Relaxed crystal structures

BaNi2(AsO4)2 (R-3), relaxed in PBE:
{"group": "R-3", "cell": {"a": 4.993, "c": 24.325}, "sites": [["Ba", "3a", 0, 0, 0], ["Ni", "6c", 0, 0, 0.1685], ["As", "6c", 0, 0, 0.4284], ["O", "6c", 0, 0, 0.3591], ["O", "18f", 0.005, 0.3301, 0.1166]]}

NiRe2O8 (P-3), relaxed in PBE:
{"group": "P-3", "cell": {"a": 5.703, "c": 6.753}, "sites": [["Ni", "1a", 0, 0, 0], ["Re", "2d", "1/3", "2/3", 0.2592], ["O", "2d", "1/3", "2/3", 0.5138], ["O", "6g", 0.1538, 0.3332, 0.1734]]}

Li4NiWO6 (C2), relaxed in PBE:
{"group": "C2", "cell": {"a": 5.217, "b": 8.728, "c": 5.134, "beta": 111.98}, "sites": [["W", "2a", 0, 0, 0], ["Li", "2a", 0, 0.3384, 0], ["Li", "2a", 0, 0.6673, 0], ["Ni", "2b", 0, 0.18, 0.5], ["Li", "2b", 0, 0.5083, 0.5], ["Li", "2b", 0, 0.8266, 0.5], ["O", "4c", 0.7756, 0.0083, 0.2276], ["O", "4c", 0.2301, 0.1603, 0.2447], ["O", "4c", 0.2398, 0.8466, 0.2375]]}

Li4NiMoO6 (C2), relaxed in PBE:
{"group": "C2", "cell": {"a": 5.201, "b": 8.697, "c": 5.121, "beta": 112.07}, "sites": [["Mo", "2a", 0, 0, 0], ["Li", "2a", 0, 0.3385, 0], ["Li", "2a", 0, 0.6681, 0], ["Ni", "2b", 0, 0.1817, 0.5], ["Li", "2b", 0, 0.5101, 0.5], ["Li", "2b", 0, 0.829, 0.5], ["O", "4c", 0.7766, 0.01, 0.2286], ["O", "4c", 0.2299, 0.1614, 0.2457], ["O", "4c", 0.2413, 0.8467, 0.2377]]}

Y2NiPtO6 (P21/c), relaxed in PBE:
{"group": "P2_1/n", "cell": {"a": 5.304, "b": 5.741, "c": 7.651, "beta": 90.16}, "sites": [["Y", "4e", 0.9742, 0.0795, 0.2508], ["Ni", "2b", 0.5, 0, 0], ["Pt", "2c", 0, 0.5, 0], ["O", "4e", 0.1264, 0.4513, 0.2502], ["O", "4e", 0.6844, 0.3084, 0.0608], ["O", "4e", 0.6824, 0.3056, 0.4379]]}

NiPt(BO3)2 (R-3), relaxed in PBE:
{"group": "R-3", "cell": {"a": 4.677, "c": 14.728}, "sites": [["Ni", "3a", 0, 0, 0], ["Pt", "3b", 0, 0, 0.5], ["B", "6c", 0, 0, 0.2466], ["O", "18f", 0.2949, -0.0017, 0.2483]]}

La2NiPtO6 (P21/c), relaxed in PBE:
{"group": "P2_1/n", "cell": {"a": 5.564, "b": 5.778, "c": 7.925, "beta": 90.18}, "sites": [["La", "4e", 0.9856, 0.0591, 0.2507], ["Ni", "2b", 0.5, 0, 0], ["Pt", "2c", 0, 0.5, 0], ["O", "4e", 0.0932, 0.4745, 0.2503], ["O", "4e", 0.7009, 0.2985, 0.0484], ["O", "4e", 0.6973, 0.2949, 0.4507]]}

NiMo2O7 (R-3), relaxed in PBE:
{"group": "R-3", "cell": {"a": 5.523, "c": 21.862}, "sites": [["Ni", "3a", 0, 0, 0], ["Mo", "6c", 0, 0, 0.4136], ["O", "3b", 0, 0, 0.5], ["O", "18f", 0.0905, 0.3336, 0.0536]]}
